Relaxed structures from a DFT study of a free-standing (010) film of 6 cation layers cut from polar orthorhombic (Pca21) Hf0.5Zr0.5O2; polar axis c, Hf and Zr in alternate planes, with 1 H2O taken up on each face per 27 Å² cell

They can include metastable forms, forms that only their symmetry keeps from distorting, and reference structures, such as a clean host or a free molecule. Many lattices were held, and may come from another functional. Learned potentials proposed many of the starting structures, and made any amorphous part.

A film (4 H, 6 Hf, 26 O and 6 Zr atoms), relaxed in r2SCAN+rVV10:
42
Lattice="5.0614 0 0 -0.0189 5.2481 0 0 0 31.4" pbc="T T F"
H 0.955 4.522 7.02
O 1.307 4.206 7.856
H 1.582 2.672 8.06
O 4.534 0.963 8.534
O 1.998 1.867 8.488
Hf 1.107 0.227 9.438
Zr 3.711 2.346 9.63
O 4.969 3.857 10.413
O 2.414 4.02 10.442
O 2.458 1.275 10.902
O 5.009 1.321 10.995
Hf 1.202 2.821 11.838
Zr 3.704 5.04 11.841
O 3.077 3.244 12.776
O 0.536 4.531 12.821
O 3.087 0.629 13.585
O 0.588 1.927 13.58
Hf 1.223 0.167 14.542
Zr 3.751 2.432 14.534
O 5.011 3.852 15.493
O 2.468 3.986 15.484
O 5.02 1.228 15.911
O 2.477 1.362 15.921
Hf 1.214 2.791 16.863
Zr 3.741 5.056 16.87
O 3.077 3.253 17.819
O 0.577 4.55 17.825
O 3.085 0.62 18.628
O 0.544 1.907 18.583
Hf 1.21 0.197 19.567
Zr 3.712 2.415 19.564
O 4.998 3.944 20.41
O 2.447 3.898 20.502
O 4.975 1.232 20.988
O 2.421 1.396 20.964
Zr 3.699 4.969 21.774
Hf 1.093 2.85 21.966
O 4.522 3.588 22.872
O 1.987 4.488 22.917
H 1.586 0.045 23.344
O 1.296 1.574 23.546
H 0.936 1.889 24.38

A film (4 H, 6 Hf, 26 O and 6 Zr atoms), relaxed in r2SCAN+rVV10:
42
Lattice="5.0614 0 0 -0.0189 5.2481 0 0 0 31.4" pbc="T T F"
H 3.389 3.368 6.995
O 3.799 3.645 7.819
H 4.136 5.157 8.059
O 4.589 0.694 8.506
O 2.05 1.546 8.521
Zr 3.622 2.355 9.398
Hf 1.172 0.247 9.707
O 2.423 3.998 10.429
O 4.964 3.849 10.456
O 4.994 1.346 10.922
O 2.45 1.29 11.027
Hf 1.18 2.822 11.851
Zr 3.717 5.037 11.869
O 3.052 3.287 12.817
O 0.549 4.57 12.825
O 3.102 0.643 13.628
O 0.563 1.938 13.58
Hf 1.226 0.186 14.567
Zr 3.74 2.449 14.553
O 5.01 3.875 15.507
O 2.463 4.01 15.516
O 5.021 1.252 15.933
O 2.471 1.387 15.945
Hf 1.208 2.815 16.887
Zr 3.74 5.079 16.894
O 3.074 3.277 17.844
O 0.571 4.574 17.848
O 0.541 1.93 18.608
O 3.081 0.644 18.65
Hf 1.207 0.221 19.591
Zr 3.708 2.44 19.588
O 4.995 3.968 20.435
O 2.444 3.922 20.527
O 4.973 1.255 21.014
O 2.418 1.418 20.988
Zr 3.697 4.992 21.8
Hf 1.091 2.873 21.991
O 4.52 3.611 22.897
O 1.986 4.51 22.944
H 1.584 0.066 23.37
O 1.296 1.598 23.572
H 0.938 1.913 24.405

A film (4 H, 6 Hf, 26 O and 6 Zr atoms), relaxed in r2SCAN+rVV10:
42
Lattice="5.0614 0 0 -0.0189 5.2481 0 0 0 31.5" pbc="T T F"
H 3.395 3.363 7.02
O 3.803 3.64 7.844
H 4.14 5.154 8.085
O 4.593 0.691 8.532
O 2.055 1.542 8.547
Zr 3.626 2.352 9.425
Hf 1.176 0.243 9.733
O 4.967 3.845 10.483
O 2.426 3.994 10.455
O 4.997 1.343 10.947
O 2.453 1.287 11.054
Hf 1.183 2.819 11.876
Zr 3.72 5.034 11.896
O 3.054 3.285 12.844
O 0.553 4.568 12.85
O 0.563 1.937 13.606
O 3.106 0.642 13.653
Hf 1.227 0.186 14.59
Zr 3.745 2.449 14.581
O 5.017 3.875 15.533
O 2.461 4.01 15.539
O 5.026 1.251 15.968
O 2.471 1.386 15.961
Hf 1.218 2.811 16.91
Zr 3.736 5.073 16.92
O 3.097 3.266 17.848
O 0.554 4.561 17.895
O 3.064 0.661 18.656
O 0.563 1.944 18.651
Hf 1.193 0.196 19.625
Zr 3.73 2.411 19.605
O 2.444 3.912 20.447
O 4.988 3.968 20.554
O 4.978 1.222 21.018
O 2.436 1.371 21.046
Hf 1.167 2.868 21.768
Zr 3.618 4.976 22.076
O 4.585 3.316 22.97
O 2.047 4.166 22.954
H 4.15 2.531 23.416
O 3.813 1.017 23.656
H 3.405 0.74 24.48
